Relaxed point defects in OsSbS (P21/c)

Each is one defect in a periodic cell, named by the atoms that it adds and removes. Nearby atoms may have rearranged, and its site needn't be the most stable one. Unless it was free, the lattice is the bulk crystal's, which may come from another functional.

One Os vacancy (Os23S24Sb24, charge -2), loosely relaxed in r2SCAN+rVV10:
71
Lattice="1.6249 0 11.6005 8.5231 -6.1481 -5.7751 8.5231 6.1481 -5.7751" pbc="T T T"
Sb 15.864 0.788 -10.67
S 11.448 0.802 -7.623
Os 13.603 -0.086 -7.509
Os 10.825 -3.133 -6.932
Os 10.829 2.979 -6.91
S 12.981 -2.254 -6.822
Sb 9.742 -0.797 -6.517
Sb 16.017 -0.754 -6.516
Sb 13.544 0.795 -5.014
S 10.282 -3.873 -4.779
S 10.285 2.246 -4.724
Os 12.448 -2.985 -4.628
Os 12.454 3.153 -4.622
Os 9.663 0.074 -4.028
Os 15.904 0.079 -3.976
S 11.815 -0.816 -3.924
Sb 8.579 3.954 -3.708
Sb 8.608 -2.307 -3.632
Sb 6.162 2.28 -2.155
Sb 6.162 -3.876 -2.147
Sb 12.359 -3.885 -2.141
Sb 12.374 2.277 -2.131
S 9.149 -5.345 -1.839
S 2.927 0.808 -1.848
S 9.147 0.82 -1.843
S 15.417 0.798 -1.767
Os 5.084 -0.082 -1.735
Os 11.304 -0.083 -1.728
Os 17.578 -0.091 -1.642
Os 8.517 3.004 -1.155
Os 8.507 -3.144 -1.104
S 4.455 -2.266 -1.042
S 10.658 -2.264 -1.022
S 10.67 3.89 -1.04
Sb 7.439 -0.799 -0.724
Sb 13.665 -0.804 -0.706
Sb 1.31 -0.835 -0.601
Sb 4.959 0.768 0.763
Sb 11.212 0.805 0.756
S 7.994 2.267 1.038
S 7.997 -3.879 1.088
S 14.212 2.261 1.091
Os 10.152 -2.994 1.182
Os 10.156 3.16 1.168
S 3.234 -0.8 1.827
Os 7.365 0.093 1.76
Os 13.55 0.077 1.792
S 9.515 -0.81 1.876
S 15.699 -0.803 1.872
S 9.536 5.338 1.921
Sb 6.287 -2.264 2.182
Sb 12.512 -2.284 2.179
Sb 6.298 3.876 2.165
Sb 12.514 3.885 2.206
Sb 10.09 -3.887 3.678
Sb 10.076 2.282 3.663
S 6.853 0.812 3.955
Os 2.814 -0.093 4.071
Os 9.01 -0.082 4.068
Os 6.216 -3.163 4.668
Os 6.208 2.986 4.65
S 8.375 -2.273 4.778
S 8.379 3.881 4.788
Sb 5.144 -0.805 5.056
Sb 2.69 0.792 6.528
Sb 8.92 0.802 6.562
S 5.687 2.253 6.848
Os 7.834 -2.996 6.956
Os 7.829 3.143 6.96
Os 5.064 0.09 7.558
S 7.215 -0.807 7.667

One Os vacancy (Os23S24Sb24, charge -4), loosely relaxed in r2SCAN+rVV10:
71
Lattice="1.6249 0 11.6005 8.5231 -6.1481 -5.7751 8.5231 6.1481 -5.7751" pbc="T T T"
Sb 15.906 0.773 -10.732
S 11.453 0.809 -7.614
Os 13.607 -0.093 -7.52
Os 10.82 -3.141 -6.933
Os 10.808 2.989 -6.925
S 12.98 -2.259 -6.819
Sb 9.752 -0.799 -6.516
Sb 16.026 -0.743 -6.532
Sb 13.538 0.803 -5.029
S 10.299 -3.904 -4.769
S 10.293 2.26 -4.727
Os 12.462 -2.979 -4.624
Os 12.475 3.142 -4.615
Os 9.665 0.076 -4.028
Os 15.88 0.083 -4.01
S 11.82 -0.815 -3.923
Sb 8.577 3.98 -3.697
Sb 8.622 -2.317 -3.638
Sb 6.168 -3.883 -2.156
Sb 6.163 2.277 -2.153
Sb 12.364 -3.897 -2.132
Sb 12.374 2.289 -2.126
S 9.149 -5.364 -1.901
S 2.911 0.792 -1.849
S 9.147 0.821 -1.84
S 15.386 0.795 -1.786
Os 5.084 -0.084 -1.727
Os 11.302 -0.082 -1.726
Os 17.513 -0.102 -1.694
Os 8.514 3.001 -1.153
Os 8.506 -3.143 -1.112
S 4.442 -2.269 -1.04
S 10.659 -2.268 -1.016
S 10.679 3.906 -1.025
Sb 7.437 -0.805 -0.723
Sb 13.658 -0.806 -0.707
Sb 1.242 -0.789 -0.56
Sb 4.946 0.75 0.783
Sb 11.212 0.807 0.759
S 7.993 2.263 1.039
S 7.992 -3.882 1.077
S 14.219 2.264 1.096
Os 10.15 -2.992 1.193
Os 10.155 3.155 1.173
S 3.228 -0.765 1.819
Os 7.368 0.089 1.763
Os 13.546 0.076 1.787
S 9.514 -0.812 1.874
S 15.702 -0.796 1.864
S 9.529 5.335 1.912
Sb 6.282 -2.265 2.188
Sb 12.509 -2.284 2.186
Sb 6.295 3.877 2.161
Sb 12.503 3.905 2.216
Sb 10.081 -3.907 3.674
Sb 10.075 2.289 3.664
S 6.862 0.808 3.964
Os 9.025 -0.081 4.07
Os 2.858 -0.089 4.172
Os 6.206 2.987 4.648
Os 6.223 -3.168 4.672
S 8.381 -2.275 4.776
S 8.371 3.887 4.779
Sb 5.16 -0.811 5.068
Sb 2.69 0.795 6.551
Sb 8.928 0.806 6.562
S 5.692 2.253 6.85
Os 7.851 -2.997 6.957
Os 7.833 3.142 6.961
Os 5.087 0.094 7.563
S 7.226 -0.812 7.67

One Sb vacancy (Os24S24Sb23, charge +1), loosely relaxed in r2SCAN+rVV10:
71
Lattice="1.6249 0 11.6005 8.5231 -6.1481 -5.7751 8.5231 6.1481 -5.7751" pbc="T T T"
S 11.443 0.792 -7.624
Os 13.605 -0.085 -7.524
Os 10.794 -3.158 -6.892
Os 10.821 2.977 -6.924
S 12.949 -2.265 -6.812
Sb 15.96 -0.802 -6.505
Sb 9.736 -0.803 -6.447
Sb 13.543 0.805 -5.039
S 10.288 2.251 -4.759
S 10.26 -3.84 -4.693
Os 12.433 -2.988 -4.618
Os 12.457 3.149 -4.613
Os 15.899 0.094 -4.016
Os 9.753 0.202 -3.988
S 11.854 -0.795 -3.918
Sb 8.595 3.872 -3.624
Sb 6.159 -3.871 -2.156
Sb 12.364 -3.872 -2.13
Sb 6.138 2.277 -2.138
Sb 12.381 2.283 -2.12
S 9.148 -5.347 -1.828
S 2.919 0.818 -1.84
S 9.142 0.834 -1.824
S 15.38 0.813 -1.819
Os 5.071 -0.082 -1.729
Os 11.289 -0.079 -1.75
Os 17.531 -0.087 -1.703
Os 8.472 -3.186 -1.108
S 10.622 -2.283 -1.066
Os 8.508 3.001 -1.119
S 4.442 -2.257 -1.034
S 10.668 3.884 -1.021
Sb 1.224 -0.807 -0.738
Sb 7.435 -0.815 -0.745
Sb 13.664 -0.803 -0.715
Sb 5.001 0.807 0.757
Sb 11.224 0.796 0.762
Sb 17.463 0.814 0.791
S 8.008 -3.879 1.027
S 8 2.268 1.07
S 14.244 2.256 1.085
Os 10.163 -2.986 1.159
Os 10.16 3.154 1.171
Os 1.156 0.09 1.752
Os 7.371 0.09 1.767
Os 13.594 0.088 1.776
S 3.299 -0.815 1.859
S 9.523 -0.815 1.879
S 15.756 -0.814 1.887
S 9.524 5.334 1.876
Sb 6.294 -2.264 2.168
Sb 12.514 -2.27 2.205
Sb 6.292 3.877 2.182
Sb 12.523 3.883 2.189
Sb 10.07 -3.873 3.666
Sb 10.075 2.269 3.659
Os 2.778 -0.087 4.043
S 6.86 0.813 3.965
Os 9.015 -0.092 4.084
Os 6.228 -3.156 4.661
Os 6.216 2.987 4.668
S 8.38 -2.264 4.801
S 8.372 3.879 4.769
Sb 5.15 -0.793 5.067
Sb 2.708 0.799 6.542
Sb 8.952 0.783 6.585
S 5.705 2.266 6.864
Os 7.802 -2.993 6.993
Os 7.863 3.15 6.968
Os 5.074 0.091 7.564
S 7.234 -0.828 7.697

One Sb vacancy (Os24S24Sb23, charge +3), relaxed in r2SCAN+rVV10:
71
Lattice="1.6249 0 11.6005 8.5231 -6.1481 -5.7751 8.5231 6.1481 -5.7751" pbc="T T T"
S 11.438 0.8 -7.623
Os 13.592 -0.086 -7.521
Os 10.771 -3.162 -6.887
Os 10.818 2.989 -6.922
S 12.941 -2.251 -6.811
Sb 9.728 -0.791 -6.458
Sb 15.944 -0.812 -6.498
Sb 13.546 0.817 -5.039
S 10.463 -4.044 -4.831
S 10.287 2.262 -4.762
Os 12.435 -2.989 -4.602
Os 12.447 3.16 -4.611
Os 15.901 0.103 -4.015
Os 9.769 0.211 -3.986
S 11.869 -0.792 -3.907
Sb 8.59 3.886 -3.621
Sb 6.146 -3.87 -2.15
Sb 12.369 -3.875 -2.108
Sb 6.135 2.286 -2.139
Sb 12.375 2.283 -2.117
S 2.919 0.816 -1.867
S 9.148 -5.361 -1.783
Os 11.275 -0.089 -1.755
S 9.137 0.841 -1.831
S 15.368 0.813 -1.824
Os 5.065 -0.072 -1.724
Os 17.519 -0.091 -1.706
Os 8.472 -3.197 -1.09
Os 8.509 3.007 -1.127
S 10.622 -2.283 -1.042
S 4.437 -2.247 -1.03
S 10.668 3.885 -1.019
Sb 1.208 -0.807 -0.752
Sb 7.44 -0.808 -0.748
Sb 13.659 -0.801 -0.717
Sb 5.031 0.794 0.759
Sb 11.218 0.797 0.763
Sb 17.426 0.82 0.778
S 8.017 -3.891 1.042
S 14.238 2.248 1.075
S 8.003 2.264 1.066
Os 10.163 -2.985 1.164
Os 10.154 3.156 1.167
Os 1.154 0.18 1.748
Os 7.375 0.09 1.773
Os 13.594 0.094 1.777
S 3.302 -0.823 1.888
S 9.525 -0.815 1.884
S 15.752 -0.815 1.892
S 9.523 5.336 1.877
Sb 6.29 -2.261 2.161
Sb 12.515 -2.266 2.192
Sb 6.309 3.871 2.191
Sb 12.518 3.883 2.181
Sb 10.052 -3.874 3.669
Sb 10.071 2.272 3.656
S 6.86 0.816 3.97
Os 2.776 -0.09 4.052
Os 9.009 -0.094 4.083
Os 6.219 -3.159 4.658
Os 6.219 2.988 4.674
S 8.354 -2.257 4.785
S 8.37 3.88 4.768
Sb 5.15 -0.792 5.068
Sb 2.711 0.798 6.555
Sb 8.96 0.788 6.589
S 5.712 2.263 6.868
Os 7.781 -2.984 6.994
Os 7.86 3.155 6.967
Os 5.081 0.093 7.566
S 7.238 -0.818 7.702

One Sb vacancy (Os24S24Sb23, charge -1, atomic moments summing to 1.6 μB), loosely relaxed in r2SCAN+rVV10:
71
Lattice="1.6249 0 11.6005 8.5231 -6.1481 -5.7751 8.5231 6.1481 -5.7751" pbc="T T T"
S 11.449 0.791 -7.619
Os 13.616 -0.078 -7.525
Os 10.821 -3.158 -6.902
Os 10.814 2.979 -6.924
S 12.968 -2.265 -6.818
Sb 15.972 -0.792 -6.499
Sb 9.735 -0.82 -6.444
Sb 13.545 0.799 -5.039
S 10.28 2.252 -4.758
S 10.206 -3.75 -4.655
Os 12.46 -2.991 -4.625
Os 12.452 3.141 -4.618
Os 15.897 0.088 -4.007
Os 9.751 0.199 -3.991
S 11.846 -0.812 -3.923
Sb 8.59 3.893 -3.615
Sb 6.196 -3.861 -2.18
Sb 12.359 -3.875 -2.147
Sb 6.143 2.273 -2.143
Sb 12.37 2.281 -2.127
S 9.151 -5.332 -1.837
S 2.926 0.822 -1.835
S 9.146 0.833 -1.825
S 15.372 0.813 -1.818
Os 5.076 -0.088 -1.734
Os 11.292 -0.077 -1.747
Os 17.532 -0.081 -1.695
Os 8.49 -3.198 -1.076
S 10.614 -2.287 -1.08
Os 8.505 2.995 -1.121
S 4.45 -2.272 -1.042
S 10.662 3.888 -1.017
Sb 7.438 -0.836 -0.755
Sb 1.227 -0.797 -0.733
Sb 13.658 -0.805 -0.71
Sb 4.997 0.802 0.749
Sb 11.22 0.798 0.762
Sb 17.474 0.838 0.794
S 8.006 -3.879 1.055
S 7.996 2.263 1.072
S 14.224 2.258 1.084
Os 10.17 -2.987 1.191
Os 10.151 3.159 1.178
Os 1.157 0.091 1.747
Os 7.368 0.083 1.757
Os 13.584 0.08 1.781
S 3.296 -0.816 1.855
S 9.524 -0.816 1.884
S 15.753 -0.807 1.88
S 9.526 5.341 1.883
Sb 6.3 -2.274 2.172
Sb 12.523 -2.278 2.203
Sb 6.294 3.88 2.175
Sb 12.52 3.873 2.185
Sb 10.079 -3.868 3.676
Sb 10.075 2.266 3.664
S 6.858 0.81 3.956
Os 2.786 -0.088 4.054
Os 9.016 -0.087 4.085
Os 6.193 -3.165 4.64
Os 6.213 2.987 4.664
S 8.378 -2.273 4.807
S 8.37 3.884 4.77
Sb 5.15 -0.799 5.07
Sb 2.712 0.809 6.543
Sb 8.949 0.777 6.586
S 5.708 2.258 6.861
Os 7.78 -2.994 6.965
Os 7.864 3.151 6.965
Os 5.071 0.084 7.563
S 7.243 -0.842 7.69

One Sb vacancy (Os24S24Sb23, charge -3, atomic moments summing to 1.6 μB), relaxed in r2SCAN+rVV10:
71
Lattice="1.6249 0 11.6005 8.5231 -6.1481 -5.7751 8.5231 6.1481 -5.7751" pbc="T T T"
S 11.445 0.797 -7.609
Os 13.619 -0.073 -7.521
Os 10.831 -3.165 -6.916
Os 10.817 3.002 -6.923
S 12.974 -2.263 -6.825
Sb 15.974 -0.794 -6.501
Sb 9.713 -0.85 -6.412
Sb 13.533 0.805 -5.032
S 10.23 -3.772 -4.672
S 10.303 2.26 -4.734
Os 12.472 -2.995 -4.634
Os 12.46 3.171 -4.623
Os 15.89 0.081 -4.003
Os 9.723 0.168 -3.995
S 11.807 -0.816 -3.925
Sb 8.604 3.889 -3.624
Sb 6.207 -3.851 -2.182
Sb 6.155 2.272 -2.151
Sb 12.352 -3.861 -2.147
Sb 12.373 2.275 -2.135
S 9.139 -5.311 -1.839
S 2.928 0.82 -1.845
S 9.151 0.817 -1.838
S 15.37 0.815 -1.813
Os 5.081 -0.084 -1.738
Os 11.307 -0.075 -1.722
Os 17.534 -0.078 -1.692
Os 8.468 -3.206 -1.059
S 10.585 -2.284 -1.12
Os 8.51 2.991 -1.125
S 4.458 -2.268 -1.047
S 10.664 3.891 -1.02
Sb 7.447 -0.84 -0.772
Sb 1.229 -0.788 -0.73
Sb 13.655 -0.807 -0.703
Sb 5.006 0.805 0.743
Sb 11.223 0.796 0.767
Sb 17.477 0.854 0.8
S 7.998 -3.883 1.054
S 8 2.261 1.066
S 14.221 2.26 1.088
Os 10.17 -2.993 1.198
Os 10.152 3.159 1.182
Os 1.152 0.093 1.748
Os 7.371 0.083 1.752
Os 13.585 0.082 1.788
S 3.296 -0.801 1.851
S 9.526 -0.82 1.883
S 15.753 -0.806 1.884
S 9.523 5.339 1.885
Sb 6.311 -2.278 2.173
Sb 12.517 -2.271 2.198
Sb 6.291 3.877 2.171
Sb 12.521 3.868 2.187
Sb 10.076 -3.864 3.675
Sb 10.082 2.266 3.674
S 6.857 0.809 3.953
Os 2.782 -0.078 4.057
Os 9.014 -0.083 4.081
Os 6.189 -3.164 4.636
Os 6.213 2.988 4.661
S 8.398 -2.274 4.83
S 8.372 3.885 4.773
Sb 5.147 -0.802 5.067
Sb 2.712 0.812 6.542
Sb 8.954 0.761 6.594
S 5.709 2.26 6.862
Os 7.761 -3.002 6.976
Os 7.863 3.153 6.965
Os 5.068 0.083 7.554
S 7.242 -0.859 7.688

One Sb vacancy (Os24S24Sb23, charge -5), loosely relaxed in r2SCAN+rVV10:
71
Lattice="1.6249 0 11.6005 8.5231 -6.1481 -5.7751 8.5231 6.1481 -5.7751" pbc="T T T"
S 11.44 0.797 -7.608
Os 13.625 -0.062 -7.524
Os 10.84 -3.179 -6.916
Os 10.819 3.015 -6.928
S 12.975 -2.254 -6.824
Sb 15.977 -0.789 -6.51
Sb 9.668 -0.894 -6.354
Sb 13.536 0.812 -5.031
S 10.239 -3.778 -4.67
S 10.316 2.289 -4.728
Os 12.478 -2.999 -4.636
Os 12.466 3.189 -4.632
Os 15.892 0.076 -4.004
Os 9.743 0.226 -4.02
S 11.773 -0.814 -3.934
Sb 8.6 3.906 -3.625
Sb 6.25 -3.836 -2.211
Sb 6.162 2.267 -2.156
Sb 12.35 -3.855 -2.143
Sb 12.366 2.269 -2.149
S 9.155 0.809 -1.87
S 9.136 -5.289 -1.84
S 2.936 0.816 -1.844
S 15.365 0.812 -1.82
Os 5.089 -0.085 -1.735
Os 11.311 -0.084 -1.71
Os 17.538 -0.077 -1.686
S 4.472 -2.268 -1.057
S 10.577 -2.284 -1.12
Os 8.509 2.993 -1.131
Os 8.477 -3.224 -1.018
S 10.663 3.893 -1.018
Sb 7.464 -0.851 -0.785
Sb 1.229 -0.786 -0.727
Sb 13.648 -0.811 -0.704
Sb 5.015 0.803 0.738
Sb 11.219 0.79 0.768
S 8.004 -3.884 1.073
S 8.001 2.255 1.058
S 14.193 2.25 1.073
Os 10.182 -2.994 1.227
Os 10.147 3.156 1.192
Os 1.153 0.1 1.742
Os 7.372 0.081 1.752
Os 13.578 0.078 1.789
S 3.295 -0.793 1.85
S 9.529 -0.825 1.896
S 15.749 -0.799 1.879
S 9.523 5.334 1.89
Sb 6.315 -2.279 2.169
Sb 12.522 -2.27 2.212
Sb 6.289 3.878 2.168
Sb 12.518 3.862 2.184
Sb 10.078 -3.865 3.684
Sb 10.087 2.256 3.685
S 6.855 0.805 3.952
Os 2.784 -0.072 4.065
Os 9.008 -0.087 4.083
Os 6.168 -3.171 4.612
Os 6.213 2.987 4.66
S 8.39 -2.281 4.836
S 8.373 3.885 4.777
Sb 5.144 -0.81 5.068
Sb 2.713 0.814 6.546
Sb 8.953 -5.262 6.576
Sb 8.967 0.754 6.606
Os 7.71 -3.013 6.944
S 5.713 2.254 6.865
Os 7.862 3.159 6.965
Os 5.061 0.083 7.549
S 7.248 -0.886 7.685

One Sb vacancy (Os24S24Sb23, charge +2, atomic moments summing to 0.8 μB), loosely relaxed in r2SCAN+rVV10:
71
Lattice="1.6249 0 11.6005 8.5231 -6.1481 -5.7751 8.5231 6.1481 -5.7751" pbc="T T T"
S 11.438 0.803 -7.622
Os 13.594 -0.083 -7.518
Os 10.769 -3.161 -6.89
Os 10.81 2.987 -6.917
S 12.941 -2.252 -6.815
Sb 9.726 -0.789 -6.456
Sb 15.95 -0.807 -6.496
Sb 13.545 0.816 -5.037
S 10.46 -4.047 -4.831
S 10.286 2.252 -4.755
Os 12.434 -2.99 -4.606
Os 12.445 3.158 -4.605
Os 15.893 0.096 -4.012
Os 9.763 0.201 -3.985
S 11.869 -0.792 -3.903
Sb 8.591 3.875 -3.622
Sb 6.148 -3.866 -2.149
Sb 12.365 -3.869 -2.111
Sb 6.137 2.281 -2.139
Sb 12.379 2.287 -2.113
S 2.915 0.815 -1.87
S 9.148 -5.349 -1.792
S 9.149 0.836 -1.824
S 15.368 0.813 -1.818
Os 5.062 -0.076 -1.722
Os 11.293 -0.077 -1.746
Os 17.519 -0.091 -1.7
Os 8.467 -3.19 -1.103
S 10.611 -2.281 -1.074
Os 8.509 3.003 -1.128
S 4.436 -2.257 -1.029
S 10.668 3.888 -1.018
Sb 1.207 -0.808 -0.752
Sb 7.437 -0.815 -0.754
Sb 13.663 -0.803 -0.707
Sb 5.031 0.791 0.757
Sb 11.222 0.804 0.766
Sb 17.432 0.827 0.782
S 8 -3.881 1.036
S 8.002 2.266 1.067
S 14.242 2.259 1.087
Os 10.157 -2.986 1.157
Os 10.152 3.163 1.17
Os 1.157 0.168 1.744
Os 7.376 0.089 1.763
Os 13.594 0.093 1.783
S 3.304 -0.826 1.889
S 9.525 -0.813 1.877
S 15.754 -0.811 1.894
S 9.521 5.341 1.878
Sb 6.297 -2.266 2.17
Sb 12.509 -2.266 2.184
Sb 6.308 3.873 2.193
Sb 12.52 3.878 2.186
Sb 10.048 -3.872 3.657
Sb 10.07 2.27 3.656
S 6.858 0.811 3.964
Os 2.777 -0.085 4.053
Os 9.011 -0.088 4.08
Os 6.225 -3.157 4.665
Os 6.218 2.985 4.673
S 8.375 -2.26 4.797
S 8.37 3.878 4.769
Sb 5.152 -0.794 5.071
Sb 2.708 0.803 6.55
Sb 8.955 0.784 6.585
S 5.708 2.265 6.867
Os 7.796 -2.984 6.999
Os 7.86 3.159 6.97
Os 5.075 0.091 7.564
S 7.235 -0.823 7.704

One Sb vacancy (Os24S24Sb23, charge -2, atomic moments summing to 0.9 μB), loosely relaxed in r2SCAN+rVV10:
71
Lattice="1.6249 0 11.6005 8.5231 -6.1481 -5.7751 8.5231 6.1481 -5.7751" pbc="T T T"
S 11.45 0.792 -7.615
Os 13.62 -0.076 -7.521
Os 10.826 -3.162 -6.913
Os 10.806 2.98 -6.915
S 12.972 -2.265 -6.825
Sb 15.975 -0.791 -6.498
Sb 9.731 -0.832 -6.444
Sb 13.541 0.803 -5.04
S 10.222 -3.775 -4.671
S 10.286 2.235 -4.743
Os 12.469 -2.992 -4.633
Os 12.449 3.148 -4.613
Os 15.888 0.084 -4.002
Os 9.733 0.174 -3.99
S 11.84 -0.813 -3.922
Sb 8.59 3.885 -3.616
Sb 6.204 -3.853 -2.18
Sb 12.356 -3.868 -2.15
Sb 6.147 2.269 -2.143
Sb 12.377 2.281 -2.123
S 9.142 -5.313 -1.838
S 2.924 0.818 -1.843
S 9.158 0.833 -1.821
S 15.37 0.817 -1.812
Os 5.076 -0.088 -1.733
Os 11.304 -0.071 -1.735
Os 17.53 -0.08 -1.691
Os 8.474 -3.194 -1.067
S 10.59 -2.287 -1.122
Os 8.507 2.995 -1.124
S 4.449 -2.277 -1.04
S 10.663 3.895 -1.02
Sb 7.437 -0.84 -0.77
Sb 1.226 -0.793 -0.732
Sb 13.659 -0.808 -0.703
Sb 5 0.8 0.747
Sb 11.224 0.8 0.768
Sb 17.477 0.851 0.799
S 7.995 -3.881 1.049
S 7.999 2.263 1.069
S 14.232 2.268 1.096
Os 10.169 -2.992 1.189
Os 10.153 3.163 1.178
Os 1.151 0.081 1.748
Os 7.37 0.083 1.749
Os 13.587 0.085 1.785
S 3.295 -0.81 1.856
S 9.524 -0.82 1.875
S 15.754 -0.803 1.883
S 9.521 5.342 1.885
Sb 6.305 -2.277 2.174
Sb 12.518 -2.272 2.194
Sb 6.294 3.875 2.174
Sb 12.521 3.874 2.191
Sb 10.076 -3.866 3.669
Sb 10.074 2.269 3.665
S 6.858 0.808 3.95
Os 2.782 -0.08 4.058
Os 9.018 -0.081 4.077
Os 6.196 -3.161 4.644
Os 6.213 2.985 4.663
S 8.4 -2.271 4.825
S 8.369 3.885 4.775
Sb 5.149 -0.799 5.07
Sb 2.713 0.81 6.543
Sb 8.943 0.776 6.58
S 5.707 2.26 6.862
Os 7.779 -2.991 6.977
Os 7.862 3.153 6.97
Os 5.072 0.083 7.558
S 7.25 -0.847 7.693

One Sb vacancy (Os24S24Sb23, charge -4, atomic moments summing to 0.7 μB), loosely relaxed in r2SCAN+rVV10:
71
Lattice="1.6249 0 11.6005 8.5231 -6.1481 -5.7751 8.5231 6.1481 -5.7751" pbc="T T T"
S 11.447 0.801 -7.61
Os 13.622 -0.066 -7.524
Os 10.833 -3.165 -6.913
Os 10.814 3.004 -6.926
S 12.977 -2.259 -6.822
Sb 15.978 -0.782 -6.507
Sb 9.708 -0.853 -6.407
Sb 13.54 0.81 -5.038
S 10.23 -3.773 -4.668
S 10.302 2.262 -4.739
Os 12.475 -2.998 -4.63
Os 12.458 3.169 -4.624
Os 15.89 0.078 -4.002
Os 9.723 0.171 -3.997
S 11.807 -0.815 -3.928
Sb 8.602 3.893 -3.626
Sb 6.251 -3.838 -2.212
Sb 6.154 2.266 -2.151
Sb 12.351 -3.854 -2.14
Sb 12.365 2.279 -2.139
S 9.14 -5.291 -1.841
S 2.93 0.817 -1.843
S 9.155 0.821 -1.839
S 15.363 0.812 -1.818
Os 5.081 -0.088 -1.726
Os 11.31 -0.071 -1.725
Os 17.535 -0.076 -1.689
S 4.468 -2.277 -1.052
S 10.576 -2.283 -1.126
Os 8.506 2.995 -1.127
Os 8.479 -3.219 -1.015
S 10.659 3.9 -1.02
Sb 7.452 -0.859 -0.781
Sb 1.226 -0.787 -0.729
Sb 13.652 -0.812 -0.702
Sb 5.011 0.801 0.743
Sb 11.219 0.79 0.767
S 8 -3.883 1.076
S 8 2.256 1.064
S 14.195 2.256 1.079
Os 10.183 -2.995 1.221
Os 10.15 3.158 1.181
Os 1.153 0.091 1.742
Os 7.374 0.081 1.749
Os 13.578 0.079 1.79
S 3.294 -0.801 1.851
S 9.528 -0.826 1.888
S 15.752 -0.797 1.88
S 9.522 5.337 1.888
Sb 6.311 -2.28 2.173
Sb 12.526 -2.275 2.201
Sb 6.292 3.877 2.167
Sb 12.519 3.868 2.186
Sb 10.077 -3.861 3.683
Sb 10.082 2.266 3.675
S 6.855 0.803 3.949
Os 2.787 -0.072 4.063
Os 9.015 -0.08 4.082
Os 6.17 -3.172 4.616
Os 6.216 2.986 4.658
S 8.397 -2.276 4.837
S 8.373 3.889 4.777
Sb 5.147 -0.81 5.073
Sb 2.714 0.813 6.546
Sb 8.954 -5.262 6.576
Sb 8.947 0.76 6.597
Os 7.715 -3.004 6.946
S 5.713 2.256 6.861
Os 7.864 3.158 6.965
Os 5.066 0.086 7.553
S 7.257 -0.879 7.693

One S vacancy (Os24S23Sb24, charge +2), loosely relaxed in r2SCAN+rVV10:
71
Lattice="1.6249 0 11.6005 8.5231 -6.1481 -5.7751 8.5231 6.1481 -5.7751" pbc="T T T"
S 11.433 0.808 -7.612
Os 13.591 -0.099 -7.52
Os 10.83 -3.196 -6.96
Os 10.818 2.982 -6.912
S 12.967 -2.242 -6.822
Sb 9.74 -0.837 -6.505
Sb 15.961 -0.808 -6.488
Sb 13.53 0.804 -5.029
S 10.296 2.261 -4.728
Os 12.436 -2.946 -4.636
Os 12.46 3.143 -4.616
Os 9.681 0.067 -4.018
Os 15.889 0.092 -4.006
S 11.846 -0.796 -3.905
Sb 8.547 -2.243 -3.587
Sb 8.576 3.853 -3.631
Sb 12.329 -3.847 -2.18
Sb 6.148 -3.883 -2.145
Sb 6.15 2.271 -2.146
Sb 12.386 2.274 -2.126
S 9.142 -5.357 -1.806
S 2.946 0.811 -1.845
S 9.156 0.813 -1.82
S 15.381 0.813 -1.81
Os 5.08 -0.091 -1.75
Os 11.307 -0.082 -1.715
Os 17.525 -0.091 -1.703
Os 8.524 -3.159 -1.136
Os 8.521 2.997 -1.133
S 4.449 -2.271 -1.038
S 10.67 -2.241 -1.006
S 10.677 3.877 -1.007
Sb 1.22 -0.794 -0.703
Sb 7.437 -0.79 -0.715
Sb 13.677 -0.79 -0.702
Sb 4.953 0.811 0.735
Sb 11.227 0.807 0.777
Sb 17.522 0.805 0.805
S 8.008 -3.881 1.078
S 7.994 2.258 1.058
S 14.229 2.27 1.083
Os 10.17 -2.986 1.185
Os 10.152 3.161 1.175
Os 1.147 -0.01 1.843
Os 7.356 0.091 1.763
Os 13.605 0.089 1.803
S 3.3 -0.848 1.859
S 9.513 -0.803 1.874
S 15.758 -0.801 1.885
S 9.517 5.34 1.877
Sb 6.298 -2.272 2.176
Sb 12.529 -2.246 2.169
Sb 6.292 3.864 2.16
Sb 12.517 3.88 2.201
Sb 10.083 -3.878 3.688
Sb 10.072 2.274 3.666
Os 2.772 -0.086 4.038
S 6.845 0.815 3.952
Os 8.998 -0.091 4.071
Os 6.199 2.987 4.646
Os 6.228 -3.158 4.669
S 8.371 -2.254 4.766
S 8.35 3.889 4.767
Sb 5.144 -0.797 5.06
Sb 2.703 0.797 6.539
Sb 8.924 0.798 6.556
S 5.7 2.262 6.85
Os 7.876 -2.994 6.963
Os 7.848 3.161 6.955
Os 5.061 0.083 7.558
S 7.216 -0.809 7.659
